Relaxed point defects in Mg2CdZn2S5 (I-4m2)

Each is one defect in a periodic cell, named by the atoms that it adds and removes. Nearby atoms may have rearranged, and its site needn't be the most stable one. Unless it was free, the lattice is the bulk crystal's, which may come from another functional.

Mg in place of one S atom (Cd9Mg19S44Zn18, charge -1, atomic moments summing to 0.5 μB), loosely relaxed in r2SCAN:
90
Lattice="11.8345 0 0 0 11.8345 0 5.9173 5.9173 14.0627" pbc="T T T"
Cd 11.814 3.944 0.048
Cd 7.909 7.888 0.023
Cd 11.775 7.911 0.004
Cd 11.808 11.828 0.024
S 7.816 1.961 1.51
S 4.02 5.969 1.498
S 3.971 9.845 1.546
S 3.915 1.958 1.558
S 11.799 1.965 1.618
S 7.957 5.905 1.613
S 11.83 5.939 1.6
S 7.939 9.87 1.617
S 11.821 9.867 1.619
Mg 9.752 1.968 2.933
Mg 2.045 6.031 2.898
Mg 1.969 1.976 3.033
Mg 5.881 1.955 2.986
Mg 5.947 5.929 2.98
Mg 5.93 9.844 2.988
Mg 2.004 9.887 2.981
Mg 9.908 5.865 3.096
Mg 9.891 9.957 3.105
S 2.159 4.072 4.248
S 5.964 3.947 4.385
S 1.993 7.926 4.415
S 5.922 7.883 4.437
S 9.86 7.907 4.442
S 2.018 11.81 4.411
S 5.92 11.814 4.411
S 9.872 3.837 4.512
S 9.86 11.969 4.536
Zn 7.862 3.921 5.746
Zn 4.011 3.951 5.679
Zn 3.945 7.893 5.749
Zn 7.889 7.89 5.749
Zn 11.858 7.93 5.699
Zn 3.959 11.839 5.708
Zn 7.849 11.848 5.744
Mg 10.847 13.873 6.045
Zn 12.536 4.086 6.133
Zn 12.428 11.822 6.465
S 3.838 13.825 6.947
S 3.942 5.916 7.02
S 7.89 5.906 7.028
S 3.938 9.855 7.035
S 7.888 9.862 7.036
S 11.857 6.082 7.075
S 7.72 13.8 7.066
S 11.853 9.714 7.158
Zn 13.245 13.976 7.415
Zn 5.902 5.911 8.314
Zn 9.868 5.886 8.32
Zn 5.901 9.865 8.316
Zn 5.721 13.807 8.318
Zn 13.818 5.901 8.399
Zn 9.842 9.837 8.362
Zn 9.704 13.727 8.43
Zn 13.845 9.822 8.457
S 13.736 15.691 9.493
S 5.921 7.886 9.621
S 5.859 11.831 9.62
S 13.774 11.826 9.58
S 5.853 15.781 9.616
S 9.802 15.765 9.642
S 13.861 7.844 9.706
S 9.839 7.851 9.652
S 9.79 11.773 9.708
Mg 11.863 11.813 11.01
Mg 15.685 11.823 11.014
Mg 15.656 15.746 10.972
Mg 11.846 15.75 10.977
Mg 7.874 7.876 11.072
Mg 11.838 7.87 11.052
Mg 15.823 7.873 11.108
Mg 7.799 11.812 11.091
Mg 7.82 15.779 11.053
S 11.82 5.874 12.443
S 11.885 13.799 12.443
S 7.853 5.906 12.493
S 15.777 5.861 12.468
S 7.85 9.839 12.507
S 11.817 9.85 12.464
S 15.79 9.869 12.492
S 7.842 13.809 12.48
S 15.756 13.803 12.453
Cd 9.861 5.908 14.036
Cd 13.79 9.89 14.034
Cd 9.89 13.839 13.959
Cd 13.787 17.708 14.025
Cd 9.856 9.858 14.053

Cd in place of one S atom (Cd10Mg18S44Zn18, charge +4), relaxed in r2SCAN:
90
Lattice="11.8345 0 0 0 11.8345 0 5.9173 5.9173 14.0627" pbc="T T T"
S 11.875 1.974 1.542
S 3.994 5.924 1.545
S 3.995 9.862 1.545
S 3.949 1.975 1.584
S 7.849 1.973 1.558
S 7.905 5.905 1.579
S 11.879 5.922 1.594
S 7.907 9.877 1.579
S 11.88 9.86 1.594
Mg 9.872 1.97 2.762
Mg 1.979 1.972 2.941
Mg 2.056 5.96 2.939
Mg 9.88 6.053 2.885
Mg 9.881 9.723 2.885
Mg 2.058 9.818 2.939
Mg 5.902 1.972 2.973
Mg 5.93 5.947 2.97
Mg 5.931 9.83 2.97
S 2.027 3.945 4.411
S 5.889 3.951 4.404
S 1.974 7.888 4.446
S 5.918 7.889 4.435
S 2.028 11.833 4.411
S 5.891 11.826 4.404
S 9.903 3.935 4.455
S 9.884 7.888 4.476
S 9.906 11.839 4.456
Zn 11.969 4.577 5.388
Zn 11.973 11.191 5.385
Zn 3.958 7.885 5.717
Zn 7.858 7.882 5.705
Zn 3.979 4.017 5.761
Zn 7.694 4.109 5.763
Zn 11.871 7.886 5.752
Zn 7.697 11.656 5.761
Zn 3.98 11.774 5.761
Cd 10.08 13.804 5.972
S 3.959 5.937 7.035
S 3.959 9.844 7.027
S 3.99 13.812 6.98
S 7.818 13.801 7.032
S 7.872 5.957 7.061
S 11.837 5.969 7.112
S 7.869 9.811 7.059
S 11.84 9.804 7.112
Zn 9.808 5.973 8.342
Zn 9.808 9.808 8.337
Zn 13.886 9.829 8.348
Zn 5.886 5.954 8.363
Zn 13.883 5.961 8.351
Zn 5.884 9.832 8.361
Zn 5.734 13.804 8.514
Zn 14.3 13.806 8.662
Zn 9.265 13.808 8.874
S 5.915 7.894 9.643
S 9.861 7.893 9.64
S 13.823 7.896 9.637
S 5.917 11.817 9.642
S 9.856 11.802 9.632
S 13.809 11.826 9.614
S 5.917 15.796 9.636
S 9.857 15.813 9.633
S 13.811 15.79 9.609
Mg 7.883 7.889 11.075
Mg 11.846 7.89 11.065
Mg 15.787 7.888 11.084
Mg 7.862 11.78 11.134
Mg 15.783 11.799 11.119
Mg 11.851 11.851 11.097
Mg 7.861 15.834 11.131
Mg 11.854 15.764 11.094
Mg 15.784 15.814 11.116
S 11.834 5.913 12.449
S 11.83 9.866 12.449
S 7.922 13.808 12.438
S 7.909 5.945 12.5
S 15.784 5.932 12.501
S 7.905 9.833 12.499
S 15.779 9.845 12.5
S 11.87 13.808 12.476
S 15.806 13.807 12.469
Cd 13.787 5.914 14.027
Cd 5.927 9.885 14.039
Cd 13.782 9.869 14.028
Cd 5.961 13.809 14.036
Cd 9.889 13.811 14.034
Cd 5.931 17.732 14.041
Cd 9.891 5.934 14.056
Cd 9.887 9.853 14.056
Cd 13.836 13.809 14.055

Cd in place of one S atom (Cd10Mg18S44Zn18, charge -2), loosely relaxed in r2SCAN:
90
Lattice="11.8345 0 0 0 11.8345 0 5.9173 5.9173 14.0627" pbc="T T T"
Cd 7.886 0.018 0.029
Cd 11.753 3.887 0.061
Cd 11.827 11.859 0.118
S 4.025 5.948 1.509
S 3.969 9.815 1.489
S 7.81 9.792 1.49
S 3.994 1.991 1.573
S 7.957 1.982 1.612
S 7.968 5.893 1.586
S 11.826 5.881 1.618
S 11.79 9.787 1.567
S 11.832 1.971 1.696
Mg 2.044 5.95 2.916
Mg 9.765 9.689 2.921
Mg 2.001 9.758 2.897
Mg 2.022 1.941 3.049
Mg 5.964 1.978 3.009
Mg 5.975 5.922 2.974
Mg 5.891 9.865 2.988
Mg 9.895 5.732 3.123
Mg 9.891 1.926 3.179
S 2.109 11.692 4.247
S 2.229 4.011 4.298
S 9.672 11.629 4.277
S 6.077 3.969 4.41
S 9.843 7.781 4.429
S 1.98 7.856 4.411
S 5.919 7.885 4.416
S 5.905 11.829 4.415
S 10.042 3.849 4.636
Zn 11.794 11.731 5.48
Zn 4.125 3.972 5.674
Zn 7.885 7.847 5.746
Zn 11.829 7.845 5.734
Zn 3.949 7.893 5.723
Zn 3.917 11.827 5.697
Zn 8.028 3.866 5.797
Zn 7.867 11.812 5.751
Zn 12.581 3.947 6.127
S 3.978 5.937 7.033
S 7.899 5.888 7.047
S 7.847 9.817 7.029
S 11.791 9.789 6.961
S 3.922 9.863 7.014
Cd 11.62 13.59 7.024
S 4.009 13.841 6.962
S 11.872 5.978 7.096
S 7.817 13.75 7.1
Zn 13.814 14.528 7.953
Zn 5.934 5.905 8.345
Zn 5.883 9.846 8.318
Zn 9.847 9.84 8.296
Zn 13.733 10.005 8.27
Zn 5.874 13.785 8.329
Zn 9.864 5.905 8.366
Zn 13.837 6.09 8.377
Zn 9.768 13.769 8.573
S 13.71 12.024 9.424
S 5.913 7.883 9.648
S 9.861 7.888 9.646
S 13.827 8.044 9.643
S 5.812 11.805 9.633
S 5.881 15.774 9.65
S 13.876 4.2 9.762
S 9.656 11.644 9.773
S 9.723 15.921 9.807
Mg 11.782 11.866 10.877
Mg 15.596 11.865 10.934
Mg 11.803 15.827 11.007
Mg 7.894 7.866 11.07
Mg 11.843 7.935 11.051
Mg 15.779 7.945 11.081
Mg 7.72 11.737 11.138
Mg 15.812 15.849 11.145
Mg 7.789 15.808 11.157
S 11.849 9.931 12.442
S 11.833 13.804 12.361
S 15.743 13.795 12.441
S 11.853 5.962 12.482
S 15.811 5.996 12.548
S 15.756 9.938 12.468
S 7.817 13.764 12.488
S 7.841 5.941 12.565
S 7.819 9.783 12.569
Cd 9.886 13.799 13.938
Cd 9.886 9.859 14.025
Cd 13.749 13.728 13.996
Cd 9.882 5.939 14.058
Cd 13.785 9.837 14.059
Cd 17.678 13.731 14.06

Cd in place of one S atom (Cd10Mg18S44Zn18, charge -4), loosely relaxed in r2SCAN:
90
Lattice="11.8345 0 0 0 11.8345 0 5.9173 5.9173 14.0627" pbc="T T T"
Cd 3.923 0.012 0.004
Cd 3.975 7.763 0.012
Cd 7.923 7.793 0.008
Cd 12.082 0.973 0.641
Cd 2.594 3.793 0.666
S 11.815 10.247 1.462
S 7.999 1.885 1.605
S 7.94 5.821 1.572
S 4.042 5.862 1.614
S 3.936 9.782 1.564
S 7.902 9.787 1.575
S 4.122 1.828 1.705
Cd 11.94 3.582 1.866
S 11.924 6.808 1.913
Mg 10.037 5.69 2.858
Mg 1.874 9.737 2.909
Mg 9.958 9.748 2.931
Mg 1.997 1.918 3.004
Mg 6.061 1.905 3.047
Mg 10.077 2.021 2.977
Mg 2.002 5.826 2.963
Mg 5.979 5.867 3.013
Mg 5.909 9.808 2.978
S 9.823 7.791 4.429
S 2.017 11.718 4.446
S 9.87 11.773 4.393
S 5.959 3.906 4.491
S 2.054 7.849 4.505
S 5.952 7.855 4.466
S 5.971 11.75 4.48
S 2.085 3.923 4.588
S 9.763 3.928 4.585
Zn 11.837 3.905 5.659
Zn 11.832 7.845 5.656
Zn 3.963 11.771 5.728
Zn 7.957 11.772 5.736
Zn 11.846 11.779 5.659
Zn 4.013 3.934 5.813
Zn 7.871 3.94 5.848
Zn 3.983 7.879 5.774
Zn 7.932 7.873 5.753
S 11.836 5.873 6.975
S 11.828 9.817 6.992
S 3.977 13.749 7.042
S 11.835 13.764 6.957
S 3.998 5.91 7.094
S 7.881 5.925 7.103
S 3.986 9.836 7.089
S 7.907 9.829 7.08
S 7.896 13.743 7.061
Zn 13.779 13.791 8.25
Zn 9.908 5.889 8.303
Zn 13.781 5.877 8.269
Zn 9.895 9.826 8.347
Zn 13.789 9.826 8.304
Zn 5.931 13.784 8.336
Zn 9.909 13.776 8.289
Zn 5.94 5.923 8.402
Zn 5.947 9.831 8.387
S 13.703 7.824 9.545
S 13.728 11.845 9.533
S 9.909 7.834 9.594
S 5.916 11.84 9.62
S 9.933 11.834 9.578
S 5.944 15.749 9.634
S 9.903 15.747 9.592
S 13.808 15.742 9.57
S 5.911 7.875 9.674
Mg 15.716 11.893 10.941
Mg 15.663 7.778 10.979
Mg 7.943 11.894 10.98
Mg 15.77 15.813 11.049
Mg 7.952 7.843 11.065
Mg 11.817 7.899 11.148
Mg 11.842 11.675 11.131
Mg 11.862 15.736 11.059
Mg 7.943 15.843 11.072
S 15.269 9.877 12.078
S 7.93 9.911 12.191
S 15.862 5.896 12.437
S 7.954 13.841 12.424
S 15.779 13.809 12.421
S 11.88 5.85 12.491
S 7.889 5.917 12.491
S 11.874 13.742 12.451
S 11.569 9.793 12.573
Cd 17.393 9.346 13.354
Cd 13.599 9.743 14.043
Cd 5.953 14.147 13.964
Cd 13.945 17.7 14.025

Cd in place of one S atom (Cd10Mg18S44Zn18, charge -1, atomic moments summing to 0.5 μB), relaxed in r2SCAN:
90
Lattice="11.8345 0 0 0 11.8345 0 5.9173 5.9173 14.0627" pbc="T T T"
Cd 7.89 0.015 0.018
Cd 11.767 3.916 0.037
Cd 11.841 11.846 0.079
S 4.016 5.95 1.526
S 3.934 9.843 1.533
S 7.818 9.806 1.507
S 3.976 1.983 1.583
S 7.94 1.984 1.607
S 7.978 5.894 1.607
S 11.836 5.892 1.611
S 11.802 9.809 1.572
S 11.835 1.973 1.653
Mg 2.036 5.969 2.929
Mg 9.781 9.707 2.919
Mg 2.003 1.959 3.032
Mg 5.952 1.98 3.007
Mg 5.975 5.93 2.975
Mg 1.972 9.828 2.956
Mg 5.886 9.855 2.984
Mg 9.886 1.942 3.122
Mg 9.918 5.745 3.126
S 2.205 4.015 4.319
S 9.7 11.662 4.305
S 6.091 3.971 4.409
S 9.848 7.802 4.435
S 1.981 7.885 4.422
S 5.922 7.888 4.427
S 1.96 11.771 4.374
S 5.865 11.824 4.412
S 10.08 3.833 4.633
Zn 11.684 11.599 5.583
Zn 4.129 3.986 5.664
Zn 7.889 7.845 5.745
Zn 11.832 7.839 5.716
Zn 3.95 7.9 5.728
Zn 3.891 11.834 5.71
Zn 7.835 11.783 5.727
Zn 8.047 3.887 5.769
Zn 12.559 3.993 6.124
S 3.974 5.938 7.029
S 7.908 5.884 7.048
S 11.772 9.75 7.014
S 7.85 9.819 7.029
S 3.915 9.874 7.017
Cd 11.628 13.607 7.026
S 7.776 13.741 7.041
S 4.019 13.857 6.951
S 11.891 5.994 7.108
Zn 13.853 14.512 7.949
Zn 5.932 5.907 8.335
Zn 9.815 9.805 8.33
Zn 5.879 9.852 8.317
Zn 13.749 10.014 8.288
Zn 5.865 13.792 8.342
Zn 9.871 5.865 8.352
Zn 13.857 6.102 8.393
Zn 9.623 13.654 8.474
S 13.698 12.054 9.422
S 9.854 7.84 9.648
S 5.917 7.885 9.631
S 5.833 11.814 9.625
S 5.913 15.775 9.639
S 13.878 4.179 9.74
S 13.835 8.063 9.651
S 9.802 15.766 9.682
S 9.692 11.67 9.75
Mg 11.806 11.858 10.933
Mg 15.61 11.887 10.932
Mg 11.823 15.808 11.027
Mg 7.884 7.86 11.072
Mg 11.844 7.925 11.052
Mg 15.795 7.944 11.084
Mg 7.739 11.753 11.139
Mg 7.859 15.778 11.1
Mg 15.831 15.844 11.131
S 11.835 13.804 12.405
S 15.756 13.806 12.445
S 7.868 5.907 12.522
S 11.844 5.948 12.474
S 15.811 5.988 12.533
S 11.85 9.914 12.451
S 15.758 9.948 12.45
S 7.839 13.774 12.484
S 7.838 9.789 12.55
Cd 9.882 9.865 14.04
Cd 13.779 13.735 14.019
Cd 9.874 13.815 13.979
Cd 9.877 5.936 14.059
Cd 13.803 9.854 14.06
Cd 17.697 13.751 14.059

Cd in place of one S atom (Cd10Mg18S44Zn18, charge -3, atomic moments summing to 0.4 μB), loosely relaxed in r2SCAN:
90
Lattice="11.8345 0 0 0 11.8345 0 5.9173 5.9173 14.0627" pbc="T T T"
Cd 7.879 7.845 0
Cd 11.806 8.023 0.084
Cd 11.733 0.707 0.2
Cd 2.694 3.712 0.653
S 11.822 10.114 1.516
S 8.01 1.938 1.622
S 3.918 5.853 1.607
S 7.846 5.884 1.593
S 11.74 6.028 1.589
S 3.943 9.766 1.565
S 7.882 9.836 1.587
S 4.165 1.765 1.715
Cd 12.06 3.045 1.751
Mg 1.931 9.862 2.937
Mg 10.039 1.953 3.031
Mg 1.888 5.832 2.956
Mg 5.87 5.875 2.996
Mg 9.839 5.883 2.996
Mg 5.9 9.839 2.992
Mg 9.905 9.861 2.959
Mg 6.086 1.925 3.067
Mg 2.178 1.957 3.148
S 1.963 7.875 4.403
S 5.914 7.865 4.448
S 9.839 7.893 4.435
S 5.944 3.929 4.486
S 9.806 3.956 4.518
S 2.031 11.76 4.5
S 5.967 11.773 4.502
S 9.864 11.797 4.471
S 2.09 3.981 4.596
Zn 11.848 3.936 5.671
Zn 3.918 7.882 5.714
Zn 7.889 7.891 5.744
Zn 11.837 7.885 5.697
Zn 11.857 11.814 5.715
Zn 4.019 3.979 5.835
Zn 7.89 3.962 5.795
Zn 3.988 11.787 5.779
Zn 7.928 11.794 5.784
S 11.847 5.902 6.982
S 11.843 9.844 7.017
S 3.978 13.786 7.048
S 11.852 13.809 6.971
S 7.887 5.937 7.073
S 3.987 5.959 7.091
S 3.97 9.82 7.076
S 7.903 9.833 7.083
S 7.904 13.791 7.051
Zn 9.909 5.883 8.293
Zn 13.79 5.91 8.299
Zn 13.802 9.852 8.334
Zn 5.939 13.808 8.336
Zn 9.915 13.823 8.288
Zn 13.795 13.813 8.281
Zn 5.94 5.939 8.388
Zn 5.938 9.831 8.379
Zn 9.894 9.842 8.356
S 9.956 7.828 9.564
S 13.747 7.865 9.585
S 5.923 11.847 9.61
S 9.944 11.872 9.552
S 13.757 11.861 9.567
S 5.927 15.771 9.632
S 9.87 15.766 9.611
S 13.795 15.768 9.584
S 5.931 7.884 9.689
Mg 8.01 7.803 11.013
Mg 15.696 7.857 11.026
Mg 7.952 11.913 10.961
Mg 15.739 11.935 10.973
Mg 15.76 15.798 11.049
Mg 11.837 7.93 11.148
Mg 11.842 11.711 11.127
Mg 7.903 15.795 11.093
Mg 11.841 15.756 11.059
S 8.242 9.895 12.107
S 15.54 9.941 12.225
S 15.736 5.902 12.428
S 7.869 5.898 12.48
S 11.831 5.877 12.478
S 7.856 13.807 12.467
S 11.827 13.77 12.456
S 15.765 13.84 12.462
S 11.728 9.825 12.579
Cd 5.97 9.311 13.198
Cd 13.745 9.803 14.046
Cd 9.836 13.669 14.048
Cd 13.824 5.92 14.061
Cd 9.817 17.713 14.06

Zn in place of one S atom (Cd9Mg18S44Zn19, charge +4), relaxed in r2SCAN:
90
Lattice="11.8345 0 0 0 11.8345 0 5.9173 5.9173 14.0627" pbc="T T T"
Cd 0.037 7.886 0.001
S 11.95 1.97 1.501
S 3.979 1.976 1.591
S 7.886 1.975 1.57
S 3.977 5.923 1.556
S 7.893 5.908 1.579
S 11.857 5.907 1.612
S 3.979 9.862 1.555
S 7.893 9.875 1.579
S 11.857 9.866 1.613
Mg 9.952 1.971 2.692
Mg 9.854 6.04 2.898
Mg 9.854 9.736 2.898
Mg 2.012 1.972 2.957
Mg 5.929 1.971 2.976
Mg 2.038 5.957 2.952
Mg 5.919 5.95 2.972
Mg 2.041 9.819 2.952
Mg 5.919 9.827 2.972
S 2.03 3.945 4.419
S 5.892 3.951 4.41
S 5.925 7.888 4.443
S 2.031 11.832 4.417
S 5.895 11.827 4.412
S 9.919 3.89 4.473
S 1.979 7.888 4.454
S 9.882 7.888 4.478
S 9.922 11.889 4.474
Zn 11.971 4.504 5.44
Zn 11.975 11.275 5.442
Zn 9.535 13.807 5.558
Zn 3.96 7.885 5.723
Zn 7.866 7.886 5.711
Zn 3.975 4.015 5.765
Zn 7.666 4.155 5.788
Zn 11.876 7.888 5.754
Zn 7.669 11.625 5.791
Zn 3.975 11.773 5.764
S 3.964 5.935 7.039
S 3.964 9.846 7.031
S 3.972 13.81 6.983
S 7.873 13.808 7.036
S 7.881 5.974 7.084
S 11.843 5.965 7.106
S 7.88 9.802 7.082
S 11.845 9.813 7.104
Zn 13.881 5.963 8.35
Zn 13.884 9.827 8.347
Zn 5.884 5.956 8.373
Zn 9.832 5.965 8.354
Zn 5.883 9.824 8.37
Zn 9.832 9.82 8.35
Zn 5.699 13.801 8.516
Zn 14.282 13.804 8.668
Zn 9.382 13.804 8.81
S 9.869 7.894 9.641
S 13.828 7.895 9.641
S 5.931 11.82 9.633
S 9.874 11.802 9.641
S 13.819 11.819 9.62
S 5.93 15.788 9.629
S 9.873 15.811 9.637
S 13.82 15.796 9.614
S 5.917 7.891 9.656
Mg 7.893 7.888 11.078
Mg 11.85 7.89 11.068
Mg 15.788 7.887 11.092
Mg 7.883 11.799 11.126
Mg 11.862 11.85 11.102
Mg 15.797 11.803 11.118
Mg 7.881 15.813 11.124
Mg 11.862 15.767 11.098
Mg 15.796 15.807 11.116
S 7.921 5.932 12.488
S 11.841 5.916 12.454
S 15.789 5.925 12.502
S 7.92 9.844 12.487
S 15.786 9.849 12.501
S 11.839 9.864 12.454
S 7.911 13.806 12.462
S 11.865 13.809 12.479
S 15.812 13.806 12.479
Cd 13.793 5.915 14.03
Cd 5.945 9.901 14.024
Cd 13.789 9.87 14.031
Cd 9.888 13.81 14.042
Cd 5.947 17.707 14.026
Cd 9.894 5.932 14.06
Cd 9.892 9.855 14.06
Cd 13.834 13.81 14.052

Zn in place of one S atom (Cd9Mg18S44Zn19, charge -2), relaxed in r2SCAN:
90
Lattice="11.8345 0 0 0 11.8345 0 5.9173 5.9173 14.0627" pbc="T T T"
Cd 7.891 0.022 0.034
Cd 11.765 3.907 0.033
Cd 11.82 11.853 0.102
S 4.001 5.94 1.53
S 3.97 9.819 1.504
S 7.838 9.804 1.512
S 3.991 1.995 1.575
S 7.96 1.993 1.62
S 7.967 5.888 1.612
S 11.823 5.879 1.615
S 11.804 9.793 1.567
S 11.837 1.98 1.667
Mg 2.022 5.925 2.948
Mg 1.999 9.773 2.92
Mg 2.017 1.947 3.042
Mg 5.962 1.983 3.013
Mg 5.961 5.923 2.983
Mg 9.796 9.72 2.95
Mg 5.904 9.861 2.989
Mg 9.908 5.735 3.141
Mg 9.904 1.921 3.165
S 2.152 3.987 4.347
S 2.08 11.717 4.283
S 9.747 11.657 4.331
S 6.061 3.97 4.42
S 9.845 7.793 4.438
S 1.974 7.855 4.419
S 5.917 7.887 4.423
S 5.922 11.828 4.412
S 10.058 3.831 4.654
Zn 11.857 11.796 5.609
Zn 4.08 3.965 5.674
Zn 11.826 7.831 5.748
Zn 3.941 7.891 5.728
Zn 3.935 11.84 5.687
Zn 7.895 11.828 5.742
Zn 8.018 3.871 5.799
Zn 7.886 7.856 5.752
Zn 12.43 3.853 6.162
S 3.964 5.93 7.032
S 7.863 9.833 7.025
S 11.79 9.781 6.966
S 3.928 9.87 7.005
Zn 11.598 13.562 7.032
S 3.993 13.84 6.958
S 7.9 5.895 7.053
S 11.875 5.956 7.104
S 7.811 13.759 7.092
Zn 13.724 14.385 7.911
Zn 5.925 5.905 8.336
Zn 5.892 9.853 8.305
Zn 9.856 9.863 8.31
Zn 13.736 9.998 8.255
Zn 5.866 13.792 8.32
Zn 9.872 5.901 8.365
Zn 13.833 6.056 8.389
Zn 9.826 13.817 8.449
S 13.696 12.039 9.402
S 5.916 7.886 9.635
S 9.859 7.89 9.642
S 13.833 8.042 9.637
S 5.821 11.81 9.621
S 5.883 15.776 9.645
S 13.851 4.126 9.712
S 9.687 11.71 9.728
S 9.749 15.88 9.77
Mg 11.785 11.877 10.891
Mg 15.598 11.88 10.917
Mg 11.846 7.934 11.044
Mg 11.81 15.823 11.016
Mg 7.892 7.874 11.066
Mg 15.786 7.935 11.076
Mg 7.749 11.766 11.106
Mg 7.805 15.805 11.136
Mg 15.787 15.83 11.113
S 11.858 9.933 12.437
S 15.752 9.941 12.446
S 11.841 13.807 12.391
S 15.742 13.794 12.442
S 11.855 5.963 12.483
S 15.802 5.975 12.53
S 7.833 9.809 12.543
S 7.821 13.774 12.489
S 7.845 5.94 12.552
Cd 9.886 9.866 14.023
Cd 13.769 13.735 14.024
Cd 9.879 13.793 13.957
Cd 9.878 5.936 14.06
Cd 13.798 9.85 14.06
Cd 17.681 13.736 14.06

Zn in place of one S atom (Cd9Mg18S44Zn19, charge -4), loosely relaxed in r2SCAN:
90
Lattice="11.8345 0 0 0 11.8345 0 5.9173 5.9173 14.0627" pbc="T T T"
Cd 3.96 0.008 0.001
Cd 3.933 7.724 0.002
Cd 0.334 0.921 0.63
Cd 2.519 3.651 0.673
S 11.806 6.29 1.501
S 3.964 9.766 1.548
S 8.029 1.924 1.612
S 3.94 5.799 1.576
S 7.865 5.845 1.566
S 7.91 9.821 1.568
S 11.839 10.13 1.561
S 4.194 1.799 1.722
Zn 12.105 3.231 1.964
Mg 10.145 2.027 2.938
Mg 1.874 5.716 2.887
Mg 9.947 5.761 2.873
Mg 1.95 9.794 2.939
Mg 2.084 1.859 3.039
Mg 5.88 5.859 2.976
Mg 5.923 9.829 2.969
Mg 9.924 9.82 2.964
Mg 6.11 1.911 3.072
S 1.978 7.793 4.387
S 9.846 7.813 4.385
S 5.926 7.854 4.429
S 9.878 11.818 4.417
S 5.967 3.923 4.488
S 9.8 3.95 4.531
S 2.049 11.708 4.502
S 5.985 11.753 4.499
S 2.113 3.906 4.59
Zn 11.866 3.904 5.631
Zn 11.834 7.846 5.657
Zn 3.923 7.86 5.695
Zn 7.917 7.871 5.709
Zn 11.855 11.793 5.681
Zn 4.025 3.956 5.816
Zn 7.903 3.969 5.804
Zn 3.997 11.781 5.77
Zn 7.964 11.792 5.758
S 11.841 5.882 6.976
S 11.835 9.811 6.994
S 7.912 13.78 7.049
S 11.843 13.781 6.967
S 3.99 5.94 7.077
S 7.898 5.946 7.079
S 3.974 9.804 7.057
S 7.912 9.821 7.057
S 3.99 13.771 7.052
Zn 9.913 5.913 8.311
Zn 13.787 5.888 8.281
Zn 9.893 9.83 8.343
Zn 13.798 9.823 8.309
Zn 5.948 13.807 8.335
Zn 9.912 13.795 8.298
Zn 13.794 13.803 8.261
Zn 5.943 5.948 8.375
Zn 5.941 9.834 8.364
S 13.737 11.845 9.536
S 13.747 7.835 9.575
S 9.901 7.857 9.61
S 5.917 11.848 9.595
S 9.913 11.839 9.58
S 5.951 15.78 9.618
S 9.913 15.767 9.595
S 13.821 15.757 9.582
S 5.925 7.89 9.658
Mg 15.722 7.841 11.032
Mg 7.925 11.902 11.005
Mg 15.731 11.92 10.95
Mg 7.938 7.907 11.096
Mg 11.831 7.899 11.138
Mg 11.837 11.687 11.12
Mg 11.871 15.74 11.067
Mg 7.944 15.871 11.065
Mg 15.79 15.863 11.057
S 15.296 9.928 12.154
S 7.755 9.95 12.259
S 7.924 13.874 12.417
S 15.77 13.854 12.407
S 7.93 5.946 12.48
S 11.921 5.859 12.49
S 15.924 5.938 12.469
S 11.521 9.796 12.546
S 11.854 13.742 12.455
Cd 17.234 9.509 13.719
Cd 13.982 5.912 14.029
Cd 13.523 9.761 14.041
Cd 5.932 14.131 14.024
Cd 13.839 13.739 14.057

Zn in place of one S atom (Cd9Mg18S44Zn19, charge -1, atomic moments summing to 0.5 μB), relaxed in r2SCAN:
90
Lattice="11.8345 0 0 0 11.8345 0 5.9173 5.9173 14.0627" pbc="T T T"
Cd 7.896 0.016 0.017
Cd 11.772 3.928 0.022
Cd 11.846 11.842 0.059
S 4.011 5.946 1.543
S 7.826 9.817 1.524
S 3.967 1.986 1.584
S 7.942 1.989 1.607
S 11.835 1.976 1.634
S 7.985 5.893 1.619
S 11.841 5.895 1.611
S 11.804 9.821 1.576
S 3.922 9.852 1.551
Mg 9.794 9.725 2.94
Mg 1.994 1.968 3.037
Mg 5.947 1.98 3.004
Mg 5.977 5.929 2.984
Mg 2.03 5.96 2.952
Mg 1.959 9.858 2.986
Mg 5.884 9.857 2.989
Mg 9.893 1.939 3.115
Mg 9.931 5.748 3.134
S 9.716 11.682 4.332
S 2.172 4.007 4.358
S 6.082 3.967 4.414
S 9.857 7.806 4.44
S 1.982 7.892 4.426
S 5.924 7.89 4.431
S 1.932 11.801 4.41
S 5.861 11.827 4.413
S 10.097 3.822 4.646
Zn 4.114 3.99 5.676
Zn 7.893 7.846 5.746
Zn 11.839 7.839 5.727
Zn 3.95 7.91 5.733
Zn 11.652 11.691 5.689
Zn 7.831 11.786 5.721
Zn 3.883 11.853 5.709
Zn 8.044 3.884 5.771
Zn 12.446 3.911 6.116
S 3.978 5.946 7.03
S 7.915 5.882 7.044
S 7.852 9.82 7.028
S 11.763 9.76 7.018
S 3.911 9.886 7.019
Zn 11.648 13.621 7.025
S 7.786 13.74 7.036
S 4.001 13.864 6.962
S 11.897 5.967 7.098
Zn 13.776 14.398 7.945
Zn 9.883 5.841 8.348
Zn 5.94 5.912 8.329
Zn 9.814 9.788 8.342
Zn 5.879 9.86 8.313
Zn 13.738 10.012 8.284
Zn 5.869 13.798 8.335
Zn 13.857 6.079 8.386
Zn 9.717 13.617 8.359
S 13.685 12.069 9.41
S 9.856 7.82 9.648
S 5.918 7.891 9.627
S 13.831 8.052 9.643
S 5.835 11.821 9.623
S 9.83 15.729 9.649
S 5.922 15.779 9.632
S 13.87 4.134 9.698
S 9.713 11.682 9.721
Mg 11.801 11.866 10.943
Mg 15.611 11.904 10.925
Mg 11.831 15.801 11.021
Mg 7.885 7.857 11.069
Mg 11.845 7.92 11.053
Mg 15.792 7.948 11.075
Mg 7.76 11.768 11.118
Mg 7.887 15.765 11.073
Mg 15.823 15.839 11.104
S 15.754 9.956 12.439
S 11.838 13.807 12.425
S 15.759 13.815 12.447
S 7.878 5.895 12.506
S 11.847 5.94 12.474
S 15.807 5.983 12.517
S 7.845 9.8 12.533
S 11.85 9.915 12.45
S 7.849 13.776 12.483
Cd 9.878 9.871 14.042
Cd 13.791 13.744 14.035
Cd 9.871 13.82 14.001
Cd 9.878 5.934 14.059
Cd 13.806 9.862 14.06
Cd 17.708 13.762 14.061
